Relaxed structures from a DFT study of an O vacancy near the interface of HfO2 on Si(001)

They can include metastable forms and reference structures, such as a clean host or a free molecule. Learned potentials proposed many of the starting structures, and made any amorphous part.

A periodic cell (H4Hf39O89Si104), relaxed in r2SCAN:
236
Lattice="10.8885 0 0 0 10.8885 0 -0.3885 -0.5417 31.6355" pbc="T T T"
O 1.326 9.356 0.155
O 1.14 4.121 0.278
Si 7.628 8.374 0.387
Si 0.156 10.489 0.39
Si 5.333 10.685 0.422
Si 2.364 3.056 0.533
Si 10.84 5.187 0.642
Si 7.434 3.205 0.711
Si 5.827 5.025 0.722
Si 2.382 8.222 0.687
Si 1.214 1.312 1.693
Si 9.314 9.489 1.679
Si 6.519 1.348 1.803
Si 9.278 4.038 1.931
Si 3.955 4.119 1.884
Si 6.702 6.807 1.934
Si 3.909 9.5 1.893
Si 1.121 6.747 1.954
Si 7.998 -0.003 3.09
Si 10.708 2.613 3.146
Si 2.536 0.02 3.184
Si 5.202 2.673 3.248
Si 5.274 8.135 3.242
Si 10.616 8.16 3.19
Si 2.576 5.447 3.253
Si 8.049 5.478 3.319
Si 9.337 1.31 4.536
Si 1.184 4.025 4.523
Si 1.144 9.524 4.52
Si 6.661 9.534 4.524
Si 3.87 1.332 4.614
Si 6.611 4.063 4.568
Si 3.897 6.806 4.619
Si 9.384 6.817 4.66
Si 5.285 -0.025 5.913
Si 10.686 -0.03 5.919
Si 2.52 2.705 5.946
Si 7.991 2.694 5.904
Si 5.258 5.419 5.948
Si 10.759 5.409 5.929
Si 2.51 8.172 5.919
Si 7.982 8.182 5.943
Si 1.156 1.338 7.281
Si 6.634 1.338 7.292
Si 3.894 4.061 7.314
Si 9.361 4.059 7.261
Si 1.2 6.78 7.312
Si 6.626 6.803 7.281
Si 3.905 9.511 7.266
Si 9.345 9.513 7.318
Si 2.545 -0.015 8.614
Si 10.706 2.709 8.642
Si 8.009 5.437 8.608
Si 5.25 8.144 8.637
Si 7.984 -0.018 8.678
Si 5.27 2.695 8.66
Si 2.554 5.427 8.69
Si 10.707 8.137 8.663
Si 3.881 1.328 10.007
Si 9.361 1.359 10.014
Si 1.175 4.05 10.034
Si 6.656 4.092 9.974
Si 3.934 6.786 10.039
Si 9.349 6.762 10.021
Si 1.211 9.509 9.987
Si 6.596 9.496 10.019
Si -0.131 0 11.338
Si 8.016 2.76 11.345
Si 5.222 -0.029 11.378
Si 2.539 2.684 11.395
Si 5.305 5.407 11.379
Si 10.718 5.418 11.404
Si 7.942 8.096 11.36
Si 2.561 8.16 11.367
Si 6.58 1.435 12.623
Si 9.355 9.5 12.586
Si 3.935 4.04 12.725
Si 1.24 6.777 12.726
Si 1.194 1.33 12.797
Si 9.365 4.067 12.796
Si 6.624 6.736 12.81
Si 3.881 9.493 12.792
Si 7.99 0.055 13.805
Si 10.689 8.153 13.961
Si 5.27 2.701 14.132
Si 2.647 5.421 14.099
Si 5.22 8.092 14.145
Si 2.543 -0.023 14.197
Si -0.124 2.735 14.172
Si 7.999 5.378 14.209
Si 6.689 9.601 15.148
Si 9.243 1.326 15.302
Si 9.475 6.769 15.42
Si 1.121 9.424 15.434
Si 1.315 4.099 15.525
Si 3.966 1.309 15.571
Si 6.598 4.025 15.604
Si 3.925 6.731 15.644
Si 8.12 8.352 16.431
Si 10.329 -0.281 16.561
Si 5.564 -0.01 16.749
Si 0.342 5.869 16.733
Si 1.985 7.624 16.666
Si 7.688 2.298 16.789
Si 2.919 2.97 16.9
Si 5.155 5.209 17.102
O 9.181 9.494 17.201
O 6.646 1.111 17.335
O 6.98 7.66 17.32
O 4.043 4.023 17.583
O 10.587 0.436 18.023
H 8.388 2.845 17.979
O 5.014 9.892 17.958
H 2.162 8.06 18.069
O -0.001 5.416 18.246
O 2.365 2.341 18.308
O 5.758 5.761 18.522
Hf 5.987 8.004 19.03
Hf 9.226 10.239 19.314
O 7.725 8.983 19.399
Hf 0.994 1.398 19.463
O 1.68 10.3 19.53
O 3.914 7.895 19.566
Hf 3.687 10.009 19.692
O 10.578 2.838 19.793
O 8.588 6.138 19.841
O 8.09 0.91 19.903
O 4.331 1.072 19.922
O 5.982 3.014 20.043
Hf 10.13 4.853 19.99
Hf 3.938 3.182 20.167
O 10.118 8.749 20.306
Hf 6.852 4.96 20.432
O 2.479 4.567 20.471
O 5.499 9.735 20.616
O 8.518 3.772 20.686
O 6.535 7.131 20.741
O 10.49 0.377 20.78
Hf 6.247 0.921 20.776
O 4.814 5.09 20.994
O 2.077 1.951 21.083
Hf 3.32 6.633 21.103
Hf 8.394 7.853 21.176
Hf 9.221 2.002 21.412
Hf 0.865 9.582 21.468
O 0.37 5.268 21.564
O 1.52 7.645 21.561
O 2.966 10.049 21.617
O 7.651 9.881 21.876
O 7.313 1.935 22.227
O 4.013 2.933 22.202
Hf 1.699 3.797 22.291
O 4.446 7.63 22.317
O 9.161 6.357 22.411
O 6.916 4.945 22.483
O 5.232 0.483 22.623
O -0.178 2.817 22.562
Hf 3.198 0.852 22.733
Hf 5.711 9.098 22.743
O 3.023 5.459 22.932
O 10.217 8.744 22.876
Hf 0.186 6.758 23.008
Hf 4.985 4.636 23.132
O 1.114 -0.218 23.225
O 7.428 7.96 23.244
O 9.288 0.763 23.387
O 2.107 2.266 23.738
Hf 8.635 9.778 23.716
Hf 7.857 6.008 24.018
Hf 0.247 1.475 24.089
Hf 6.689 1.502 24.117
O 0.877 5.014 24.079
O 1.671 7.7 24.332
O 5.738 3.262 24.376
O 6.686 10.372 24.385
O 3.317 -0.322 24.454
O 5.769 5.985 24.515
O 9.947 6.626 24.84
O 5.005 8.585 24.752
Hf 2.623 5.947 24.97
O 8.509 4.399 25.242
Hf 1.68 9.55 25.253
O 5.039 1.313 25.506
O 0.256 2.847 25.554
O 8.856 9.608 25.709
O 0.766 0.386 25.778
O 7.903 1.523 25.758
Hf 10.506 4.784 25.778
O 7.675 7.041 25.842
Hf 4.777 10.265 25.9
Hf 4.327 3.132 26.036
Hf 5.698 7.248 26.101
O 3.679 6.792 26.48
O 1.438 5.614 26.565
Hf 9.433 7.767 26.569
O 0.368 8.698 26.709
O 3.065 9.473 26.778
Hf 7.78 3.27 26.914
O 5.826 4.052 26.942
O 6.245 9.184 27.048
Hf 8.015 -0.175 27.348
O 2.659 2.744 27.269
Hf 0.5 1.802 27.353
O 9.774 3.361 27.379
O 9.924 5.979 27.513
O 9.847 0.491 27.835
O 4.529 0.303 27.948
O 7.15 1.654 28.073
Hf 2.384 6.661 28.143
O 6.137 6.694 28.099
O 8.945 8.889 28.215
O 1.467 0.219 28.523
O 7.803 4.311 28.735
O 3.721 5.272 28.692
Hf -0.04 9.715 28.686
Hf 3.149 9.929 28.818
Hf 5.842 4.854 28.947
O 0.62 2.972 29.032
Hf 10.182 4.618 29.017
O 1.645 8.459 28.995
Hf 2.619 3.572 29.132
O 4.823 2.955 29.192
O 1.26 5.355 29.204
O 4.34 8.365 29.192
Hf 6.337 8.431 29.184
O 6.965 10.373 29.214
Hf 5.66 1.14 29.304
O 7.502 7.364 30.496
O 10.235 10.265 30.502
O 4.397 -0.104 30.62
O 2.695 2.355 30.733
H 7.332 2.322 30.889
O 5.403 5.088 30.857
O 9.769 5.106 30.889
H 2.659 7.009 31.171
O 6.044 8.976 31.584

A periodic cell (H4Hf39O89Si104, charge +1, net moment 1 μB), relaxed in r2SCAN:
236
Lattice="10.8885 0 0 0 10.8885 0 -0.3885 -0.5417 31.6355" pbc="T T T"
O 1.332 9.348 0.143
O 1.203 4.132 0.24
Si 7.617 8.353 0.355
Si 0.15 10.466 0.392
Si 5.337 10.68 0.436
Si 2.417 3.057 0.515
Si 10.879 5.166 0.643
Si 7.444 3.152 0.719
Si 5.829 4.946 0.711
Si 2.381 8.207 0.678
Si 1.239 1.299 1.658
Si 9.314 9.451 1.668
Si 6.532 1.311 1.827
Si 9.308 4.001 1.907
Si 3.975 4.085 1.915
Si 6.692 6.77 1.879
Si 3.918 9.472 1.886
Si 1.14 6.727 1.96
Si 8.012 -0.044 3.095
Si 10.732 2.584 3.132
Si 2.545 0.001 3.168
Si 5.285 8.099 3.223
Si 10.622 8.133 3.186
Si 5.218 2.637 3.271
Si 2.59 5.425 3.263
Si 8.055 5.449 3.278
Si 9.359 1.282 4.526
Si 1.195 3.998 4.522
Si 1.152 9.504 4.51
Si 6.669 9.495 4.52
Si 3.876 1.297 4.62
Si 6.632 4.042 4.561
Si 3.915 6.783 4.619
Si 9.383 6.783 4.643
Si 5.295 -0.059 5.912
Si 10.701 -0.054 5.917
Si 2.53 2.679 5.947
Si 8.011 2.67 5.895
Si 5.276 5.396 5.946
Si 10.763 5.383 5.92
Si 2.521 8.153 5.911
Si 7.992 8.15 5.938
Si 1.167 1.315 7.283
Si 6.648 1.314 7.282
Si 3.908 4.037 7.31
Si 9.374 4.034 7.26
Si 1.208 6.758 7.301
Si 6.639 6.778 7.285
Si 3.914 9.485 7.268
Si 9.357 9.487 7.312
Si 2.558 -0.036 8.615
Si 10.719 2.688 8.644
Si 8.022 5.413 8.609
Si 5.262 8.121 8.639
Si 7.997 -0.04 8.672
Si 5.286 2.672 8.655
Si 2.566 5.407 8.683
Si 10.72 8.116 8.659
Si 3.895 1.309 10.006
Si 9.371 1.339 10.014
Si 1.188 4.032 10.033
Si 6.668 4.07 9.974
Si 9.363 6.742 10.021
Si 3.944 6.765 10.038
Si 1.223 9.489 9.987
Si 6.608 9.477 10.018
Si -0.118 -0.018 11.339
Si 8.029 2.742 11.347
Si 5.235 -0.048 11.38
Si 2.554 2.666 11.394
Si 5.316 5.386 11.38
Si 10.734 5.401 11.406
Si 2.575 8.143 11.368
Si 7.956 8.078 11.36
Si 6.59 1.418 12.625
Si 9.367 9.484 12.587
Si 3.946 4.024 12.73
Si 1.254 6.765 12.729
Si 1.209 1.314 12.798
Si 9.38 4.05 12.797
Si 6.636 6.719 12.809
Si 3.893 9.476 12.797
Si 8.003 0.042 13.805
Si 10.704 8.143 13.966
Si 5.281 2.685 14.137
Si 2.66 5.41 14.103
Si 5.234 8.075 14.149
Si 2.555 -0.039 14.205
Si -0.107 2.72 14.175
Si 8.014 5.365 14.209
Si 6.703 9.59 15.149
Si 9.257 1.312 15.303
Si 9.489 6.757 15.421
Si 1.132 9.413 15.448
Si 1.326 4.093 15.531
Si 3.979 1.295 15.583
Si 6.615 4.009 15.604
Si 3.937 6.717 15.654
Si 8.14 8.344 16.429
Si 10.333 10.597 16.57
Si 0.349 5.86 16.745
Si 1.996 7.611 16.679
Si 5.586 -0.02 16.754
Si 7.705 2.286 16.791
Si 2.932 2.967 16.899
Si 5.179 5.193 17.104
O 9.187 9.488 17.222
O 6.998 7.644 17.317
O 6.669 1.096 17.351
O 4.071 4.003 17.617
O 10.571 0.443 18.036
H 8.401 2.836 17.984
O 5.043 9.877 17.973
H 2.172 8.049 18.083
O 2.367 2.369 18.323
O -0.01 5.418 18.262
O 5.789 5.744 18.531
Hf 5.996 8.022 18.997
Hf 9.212 10.267 19.332
O 7.725 8.99 19.395
Hf 0.971 1.423 19.452
O 1.692 10.338 19.537
O 3.934 7.912 19.577
Hf 3.7 10.033 19.699
O 10.544 2.864 19.812
O 8.569 6.152 19.824
O 4.329 1.101 19.883
O 8.067 0.93 19.953
O 5.986 3.046 20.039
Hf 10.123 4.88 20.006
Hf 3.922 3.204 20.074
O 10.119 8.781 20.331
O 2.502 4.597 20.431
Hf 6.843 5.001 20.412
O 5.513 9.793 20.645
O 6.523 7.151 20.732
O 10.487 0.407 20.786
Hf 6.213 1.002 20.792
O 8.498 3.828 20.768
O 4.833 5.109 20.989
O 2.057 1.974 21.067
Hf 3.35 6.659 21.096
Hf 8.384 7.868 21.153
Hf 9.211 2.033 21.44
O 0.417 5.313 21.54
Hf 0.877 9.632 21.472
O 1.564 7.688 21.575
O 2.976 10.079 21.622
O 7.716 9.831 21.872
O 4.021 2.928 22.125
Hf 1.701 3.817 22.242
O 7.292 1.982 22.279
O 4.447 7.651 22.332
O 9.255 6.389 22.364
O 5.21 0.517 22.645
O -0.191 2.88 22.57
O 6.873 5.053 22.59
Hf 3.183 0.888 22.735
Hf 5.738 9.113 22.735
O 3.038 5.387 22.928
O 10.303 8.783 22.942
Hf 0.283 6.798 23.004
Hf 4.97 4.576 23.079
O 1.144 -0.143 23.217
O 7.422 7.908 23.237
O 9.332 0.788 23.363
O 2.116 2.337 23.718
Hf 8.675 9.821 23.695
Hf 8.062 6.016 23.957
Hf 0.264 1.546 24.088
O 0.94 5.089 24.083
Hf 6.641 1.515 24.152
O 6.73 10.401 24.312
O 5.494 3.197 24.431
O 1.746 7.724 24.364
O 3.297 -0.237 24.509
O 4.938 5.884 24.673
O 9.967 6.671 24.824
O 5.027 8.625 24.751
Hf 2.772 6.069 24.968
O 8.6 4.398 25.187
Hf 1.626 9.602 25.274
O 0.307 2.894 25.564
O 5.173 1.261 25.746
O 7.934 1.572 25.723
O 7.581 6.925 25.735
O 8.774 9.59 25.7
O 0.684 0.41 25.779
Hf -0.269 4.838 25.785
Hf 4.692 10.237 25.968
Hf 5.626 7.231 26.091
Hf 4.42 3.001 26.404
O 1.511 5.673 26.563
O 3.625 7.01 26.587
Hf 9.353 7.775 26.561
O 0.277 8.707 26.684
O 5.976 4.198 26.849
O 2.953 9.566 26.821
Hf 7.856 3.305 26.884
O 6.185 9.164 27.059
Hf 7.977 -0.145 27.32
O 2.534 2.688 27.317
Hf 0.485 1.829 27.374
O 9.818 3.399 27.369
O 9.919 6.01 27.496
O 9.79 0.503 27.833
O 4.475 0.272 28.017
O 7.124 1.698 28.038
O 6.115 6.73 28.09
Hf 2.374 6.712 28.187
O 8.868 8.898 28.201
O 1.396 0.238 28.566
O 4.763 2.942 28.702
O 7.842 4.338 28.74
O 3.709 5.278 28.661
Hf -0.11 9.725 28.685
Hf 5.872 4.884 28.877
Hf 3.074 9.962 28.904
Hf 10.142 4.647 29.033
O 1.576 8.49 29.004
O 0.56 2.978 29.093
Hf 2.532 3.62 29.137
O 6.909 -0.466 29.183
O 1.226 5.369 29.203
O 4.27 8.372 29.206
Hf 6.273 8.464 29.187
Hf 5.648 1.161 29.297
O 7.434 7.331 30.452
O 10.187 10.23 30.508
O 4.386 -0.08 30.645
O 2.809 2.422 30.716
O 5.367 4.827 30.78
H 7.245 2.273 30.865
O 9.779 5.119 30.913
H 2.645 6.995 31.149
O 6.048 8.984 31.545

A periodic cell (H4Hf39O89Si104, charge +2), relaxed in r2SCAN:
236
Lattice="10.8885 0 0 0 10.8885 0 -0.3885 -0.5417 31.6355" pbc="T T T"
O 1.363 9.36 0.123
O 1.264 4.203 0.158
Si 7.651 8.325 0.364
Si 0.158 10.452 0.381
Si 5.358 10.623 0.477
Si 2.381 3.029 0.561
Si 10.877 5.166 0.615
Si 7.458 3.179 0.722
Si 5.832 4.992 0.73
Si 2.397 8.206 0.661
Si 1.21 1.288 1.684
Si 9.337 9.437 1.672
Si 6.562 1.303 1.811
Si 9.34 3.994 1.92
Si 3.978 4.082 1.9
Si 1.143 6.728 1.936
Si 6.731 6.771 1.924
Si 3.925 9.444 1.909
Si 8.041 -0.046 3.092
Si 2.558 0 3.172
Si 10.734 2.575 3.165
Si 2.596 5.426 3.248
Si 5.306 8.093 3.249
Si 10.646 8.131 3.188
Si 5.244 2.644 3.252
Si 8.094 5.445 3.299
Si 9.363 1.272 4.547
Si 1.212 4.002 4.524
Si 1.171 9.502 4.514
Si 6.689 9.504 4.523
Si 3.901 1.302 4.608
Si 6.654 4.039 4.561
Si 3.924 6.773 4.621
Si 9.416 6.787 4.655
Si 5.314 -0.052 5.911
Si 10.719 -0.06 5.923
Si 2.553 2.682 5.941
Si 8.021 2.667 5.905
Si 5.291 5.39 5.944
Si 10.787 5.384 5.93
Si 2.538 8.151 5.914
Si 8.013 8.154 5.938
Si 1.187 1.318 7.277
Si 6.659 1.316 7.289
Si 3.926 4.037 7.31
Si 9.389 4.035 7.26
Si 1.228 6.761 7.308
Si 6.654 6.78 7.277
Si 3.932 9.488 7.263
Si 9.373 9.486 7.316
Si 2.575 -0.033 8.61
Si 10.737 2.69 8.639
Si 8.037 5.417 8.604
Si 5.279 8.124 8.633
Si 8.013 -0.038 8.672
Si 5.299 2.674 8.659
Si 2.585 5.408 8.683
Si 10.736 8.117 8.662
Si 3.907 1.311 10.004
Si 9.387 1.343 10.009
Si 1.203 4.036 10.028
Si 6.683 4.076 9.971
Si 9.376 6.745 10.018
Si 3.962 6.77 10.034
Si 1.238 9.495 9.983
Si 6.623 9.479 10.014
Si -0.103 -0.012 11.333
Si 8.045 2.747 11.34
Si 5.249 -0.045 11.373
Si 2.566 2.671 11.39
Si -0.141 5.404 11.399
Si 5.332 5.392 11.375
Si 2.591 8.148 11.361
Si 7.969 8.081 11.354
Si 6.602 1.425 12.615
Si 9.379 9.49 12.577
Si 3.958 4.031 12.723
Si 1.268 6.769 12.72
Si 1.22 1.322 12.792
Si 9.394 4.057 12.791
Si 6.65 6.724 12.805
Si 3.909 9.481 12.789
Si 8.014 0.048 13.793
Si -0.171 8.15 13.951
Si 5.293 2.693 14.128
Si 2.672 5.416 14.096
Si 5.248 8.081 14.142
Si 2.57 -0.03 14.191
Si -0.095 2.728 14.169
Si 8.027 5.37 14.202
Si 6.714 9.598 15.139
Si 9.262 1.325 15.289
Si 9.503 6.765 15.406
Si 1.149 9.421 15.426
Si 1.338 4.101 15.527
Si 3.988 1.304 15.572
Si 6.625 4.015 15.597
Si 3.948 6.726 15.646
Si 8.157 8.353 16.412
Si 10.354 -0.276 16.539
Si 5.592 -0.011 16.74
Si 0.362 5.875 16.73
Si 2.008 7.626 16.666
Si 7.71 2.291 16.785
Si 2.947 2.978 16.891
Si 5.187 5.202 17.092
O 9.21 9.501 17.203
O 7.022 7.66 17.317
O 6.671 1.101 17.353
O 4.084 4.011 17.624
O 10.598 0.464 18.008
H 8.408 2.844 17.975
O 5.042 9.882 17.963
H 2.178 8.075 18.068
O 2.389 2.376 18.324
O -0.003 5.44 18.251
O 5.797 5.762 18.522
Hf 5.992 8.045 18.971
Hf 9.237 10.275 19.285
Hf 0.98 1.433 19.428
O 7.727 9.023 19.384
O 1.683 10.342 19.526
O 3.921 7.905 19.575
Hf 3.685 10.029 19.67
O 10.567 2.886 19.811
O 8.564 6.185 19.806
O 8.1 0.938 19.897
O 4.33 1.095 19.881
O 5.987 3.048 20.022
Hf 10.12 4.903 19.981
Hf 3.933 3.199 20.055
O 10.128 8.793 20.305
O 2.503 4.594 20.425
Hf 6.833 5.025 20.376
O 5.494 9.773 20.619
Hf 6.243 0.977 20.736
O 8.496 3.848 20.728
O 6.516 7.195 20.72
O 10.498 0.418 20.775
O 4.827 5.107 20.972
O 2.07 1.975 21.058
Hf 3.333 6.634 21.072
Hf 8.392 7.887 21.113
Hf 9.225 2.05 21.392
O 0.416 5.311 21.526
Hf 0.875 9.645 21.463
O 1.552 7.695 21.574
O 2.968 10.092 21.605
O 7.665 9.876 21.866
O 4.026 2.939 22.137
O 7.329 1.96 22.19
Hf 1.697 3.809 22.222
O 9.25 6.388 22.326
O 4.438 7.601 22.33
O 6.858 5.155 22.533
O 5.241 0.545 22.603
O -0.201 2.878 22.582
Hf 3.208 0.907 22.698
Hf 5.731 9.076 22.667
O 3.014 5.354 22.949
O 10.252 8.785 22.899
Hf 0.249 6.802 22.965
Hf 5 4.557 23.07
O 1.119 -0.157 23.244
O 7.437 7.926 23.204
O 9.292 0.793 23.39
O 2.11 2.328 23.705
Hf 8.648 9.809 23.671
Hf 8.051 6.033 23.92
Hf 0.259 1.546 24.089
Hf 6.685 1.527 24.062
O 0.901 5.109 24.084
O 5.879 3.284 24.277
O 6.628 10.349 24.346
O 3.347 -0.328 24.399
O 1.718 7.767 24.353
O 5.028 8.481 24.717
O 4.774 5.729 24.792
O 9.935 6.676 24.8
Hf 2.668 6.132 24.937
O 8.553 4.4 25.158
Hf 1.682 9.651 25.278
O 5.12 1.289 25.644
O 0.33 2.887 25.605
O 7.923 1.527 25.729
O 7.507 6.914 25.706
O 8.753 9.597 25.677
O 0.707 0.419 25.798
Hf 10.553 4.81 25.774
Hf 4.846 10.189 25.768
Hf 5.541 7.121 26.1
O 1.493 5.589 26.544
Hf 9.332 7.787 26.522
O 3.514 7.063 26.61
O 0.277 8.691 26.679
Hf 7.705 3.299 26.78
O 3.086 9.713 26.789
O 5.732 4.017 26.974
O 6.199 9.243 27.073
Hf 4.507 2.403 27.201
Hf 7.926 -0.131 27.276
O 9.672 3.352 27.326
Hf 0.397 1.807 27.406
O 9.852 5.992 27.441
O 2.532 2.703 27.561
O 9.747 0.483 27.838
O 6.893 1.672 27.949
O 6.054 6.72 28.086
O 4.485 0.555 28.172
Hf 2.275 6.65 28.188
O 8.837 8.866 28.18
O 1.366 0.231 28.541
O 7.758 4.348 28.686
Hf -0.11 9.702 28.671
O 3.578 5.234 28.785
Hf 3.122 9.994 28.843
Hf 5.792 4.893 28.946
Hf 9.919 4.633 28.995
O 1.636 8.504 28.96
O 0.366 2.981 29.111
O 4.921 2.912 29.184
O 1.033 5.399 29.206
O 4.385 8.511 29.213
Hf 6.368 8.464 29.177
O 7.001 -0.45 29.253
Hf 2.264 3.677 29.355
Hf 5.812 1.114 29.655
O 7.494 7.324 30.454
O 10.189 10.198 30.492
O 4.409 -0.098 30.706
O 2.697 2.309 30.736
H 7.337 2.306 30.858
O 5.4 5.039 30.853
O 9.693 5.06 30.91
H 2.663 7.003 31.125
O 6.081 8.953 31.558

A periodic cell (H4Hf39O89Si104), relaxed in r2SCAN:
236
Lattice="10.8885 0 0 0 10.8885 0 -0.3885 -0.5417 31.6355" pbc="T T T"
O 1.337 9.366 0.156
O 1.144 4.126 0.285
Si 7.635 8.388 0.398
Si 0.153 10.483 0.387
Si 5.347 10.707 0.425
Si 2.363 3.056 0.539
Si 10.835 5.185 0.637
Si 7.44 3.209 0.716
Si 5.836 5.03 0.718
Si 2.389 8.227 0.686
Si 1.21 1.313 1.69
Si 9.321 9.492 1.693
Si 6.528 1.358 1.816
Si 9.28 4.042 1.939
Si 3.96 4.125 1.881
Si 1.12 6.752 1.946
Si 6.703 6.814 1.935
Si 3.919 9.508 1.886
Si 8.005 0.004 3.099
Si 2.539 0.022 3.179
Si 10.71 2.616 3.15
Si 2.578 5.452 3.248
Si 5.276 8.142 3.243
Si 10.624 8.162 3.195
Si 5.207 2.683 3.253
Si 8.051 5.485 3.322
Si 9.342 1.316 4.544
Si 1.189 4.029 4.523
Si 1.151 9.528 4.523
Si 6.665 9.539 4.528
Si 3.873 1.337 4.613
Si 6.615 4.071 4.573
Si 3.898 6.811 4.618
Si 9.388 6.822 4.665
Si 5.288 -0.019 5.915
Si 10.692 -0.027 5.923
Si 2.524 2.71 5.947
Si 7.995 2.7 5.909
Si 10.763 5.412 5.932
Si 2.514 8.177 5.923
Si 7.986 8.187 5.946
Si 5.26 5.426 5.951
Si 1.161 1.343 7.285
Si 6.637 1.343 7.295
Si 3.898 4.066 7.316
Si 9.366 4.063 7.266
Si 1.204 6.784 7.315
Si 6.63 6.808 7.285
Si 3.91 9.516 7.269
Si 9.35 9.517 7.322
Si 2.55 -0.01 8.617
Si 10.711 2.713 8.647
Si 8.012 5.442 8.611
Si 5.254 8.149 8.642
Si 7.988 -0.013 8.681
Si 5.274 2.7 8.663
Si 2.558 5.431 8.694
Si 10.71 8.141 8.667
Si 3.885 1.333 10.011
Si 9.364 1.363 10.018
Si 1.179 4.055 10.038
Si 6.66 4.097 9.978
Si 3.938 6.79 10.042
Si 9.353 6.766 10.026
Si 1.216 9.514 9.99
Si 6.601 9.501 10.024
Si -0.126 0.004 11.342
Si 8.021 2.765 11.349
Si 5.226 -0.025 11.383
Si 2.544 2.688 11.4
Si 5.309 5.411 11.384
Si 10.723 5.422 11.409
Si 7.946 8.1 11.366
Si 2.565 8.164 11.371
Si 6.583 1.44 12.626
Si 9.361 9.503 12.59
Si 3.938 4.046 12.732
Si 1.246 6.782 12.732
Si 1.199 1.334 12.802
Si 9.37 4.071 12.801
Si 6.628 6.74 12.816
Si 3.885 9.495 12.798
Si 7.996 0.061 13.804
Si 10.694 8.156 13.968
Si 5.274 2.706 14.137
Si 2.652 5.429 14.107
Si 2.547 -0.021 14.203
Si -0.117 2.74 14.178
Si 8.005 5.382 14.214
Si 5.223 8.094 14.152
Si 6.696 9.606 15.145
Si 9.248 1.33 15.303
Si 9.482 6.769 15.428
Si 1.126 9.426 15.442
Si 1.32 4.107 15.533
Si 3.971 1.313 15.575
Si 6.605 4.028 15.608
Si 3.93 6.733 15.659
Si 8.123 8.353 16.43
Si 10.329 -0.278 16.562
Si 5.572 -0.006 16.746
Si 1.986 7.625 16.678
Si 7.694 2.301 16.793
Si 0.342 5.868 16.753
Si 2.924 2.976 16.902
Si 5.168 5.206 17.115
O 9.181 9.498 17.202
O 6.652 1.114 17.34
O 6.978 7.656 17.311
O 4.057 4.017 17.599
O 5.025 9.888 17.948
O 10.577 0.444 18.024
H 8.391 2.849 17.984
H 2.16 8.07 18.079
O 2.358 2.354 18.308
O -0.004 5.413 18.266
O 5.779 5.75 18.538
Hf 6 8.011 19.026
Hf 9.227 10.245 19.316
O 7.746 8.967 19.39
Hf 0.989 1.407 19.462
O 1.687 10.315 19.509
O 3.932 7.897 19.55
Hf 3.692 10.008 19.677
O 10.547 2.837 19.799
O 8.581 6.13 19.835
O 8.083 0.908 19.915
O 4.332 1.077 19.883
O 5.989 3.023 20.045
Hf 10.131 4.853 20.017
Hf 3.932 3.178 20.141
O 10.136 8.749 20.293
Hf 6.85 4.979 20.449
O 2.498 4.558 20.452
O 5.521 9.753 20.597
O 6.543 7.141 20.747
O 10.492 0.378 20.777
Hf 6.23 0.951 20.758
O 8.511 3.8 20.766
O 4.83 5.081 21.006
O 2.078 1.948 21.073
Hf 3.343 6.631 21.093
Hf 8.422 7.848 21.167
Hf 9.222 2.002 21.427
Hf 0.869 9.584 21.455
O 0.417 5.264 21.554
O 1.549 7.649 21.551
O 2.966 10.049 21.594
O 7.703 9.816 21.862
O 7.303 1.938 22.227
O 4.02 2.903 22.191
Hf 1.716 3.794 22.302
O 4.44 7.666 22.295
O 9.246 6.34 22.377
O 5.229 0.47 22.605
O -0.179 2.824 22.57
O 6.88 5.041 22.566
Hf 3.191 0.829 22.733
Hf 5.743 9.088 22.722
O 3.023 5.447 22.892
O 10.248 8.726 22.878
Hf 0.29 6.752 23.019
Hf 4.955 4.577 23.132
O 1.109 -0.22 23.207
O 7.435 7.899 23.248
O 9.298 0.761 23.371
O 2.103 2.24 23.725
Hf 8.66 9.777 23.705
Hf 8.03 5.987 23.963
Hf 0.254 1.472 24.09
Hf 6.676 1.499 24.106
O 0.932 5.015 24.072
O 6.728 10.371 24.33
O 3.28 -0.353 24.448
O 5.813 3.305 24.432
O 1.706 7.675 24.352
O 5.055 5.978 24.621
O 5.029 8.626 24.742
O 9.966 6.624 24.825
Hf 2.831 5.964 24.972
O 8.586 4.371 25.192
Hf 1.651 9.524 25.261
O 4.993 1.306 25.438
O 0.305 2.833 25.568
O 7.894 1.505 25.743
O 8.823 9.552 25.698
O 0.71 0.347 25.772
Hf -0.285 4.777 25.771
O 7.594 6.907 25.76
Hf 4.733 10.271 25.901
Hf 4.306 3.1 26.066
Hf 5.64 7.261 26.108
O 1.503 5.62 26.541
O 3.653 6.915 26.6
Hf 9.372 7.73 26.565
O 0.314 8.641 26.72
O 3.025 9.518 26.786
Hf 7.771 3.288 26.864
O 5.809 4.079 26.937
O 6.232 9.198 27.03
Hf 7.985 -0.169 27.325
O 2.64 2.712 27.295
Hf 0.48 1.776 27.366
O 9.759 3.323 27.361
O 9.934 5.952 27.489
O 9.82 0.454 27.829
O 4.512 0.32 27.941
O 7.13 1.675 28.036
O 6.138 6.718 28.096
Hf 2.32 6.644 28.154
O 8.893 8.847 28.208
O 1.43 0.201 28.534
O 7.802 4.325 28.698
O 3.689 5.275 28.718
Hf -0.07 9.685 28.678
Hf 3.141 9.936 28.832
Hf 5.827 4.867 28.93
O 0.585 2.94 29.042
Hf 10.132 4.579 29.006
O 1.642 8.46 28.999
Hf 2.587 3.567 29.141
O 6.971 -0.487 29.196
O 4.814 2.969 29.183
O 1.211 5.315 29.205
O 4.383 8.438 29.238
Hf 6.371 8.451 29.187
Hf 5.652 1.161 29.29
O 7.515 7.377 30.509
O 10.209 10.228 30.498
O 4.413 -0.059 30.635
O 2.686 2.35 30.735
H 7.336 2.326 30.892
O 5.429 5.088 30.851
O 9.744 5.075 30.885
H 2.658 7.012 31.166
O 6.071 9.007 31.592
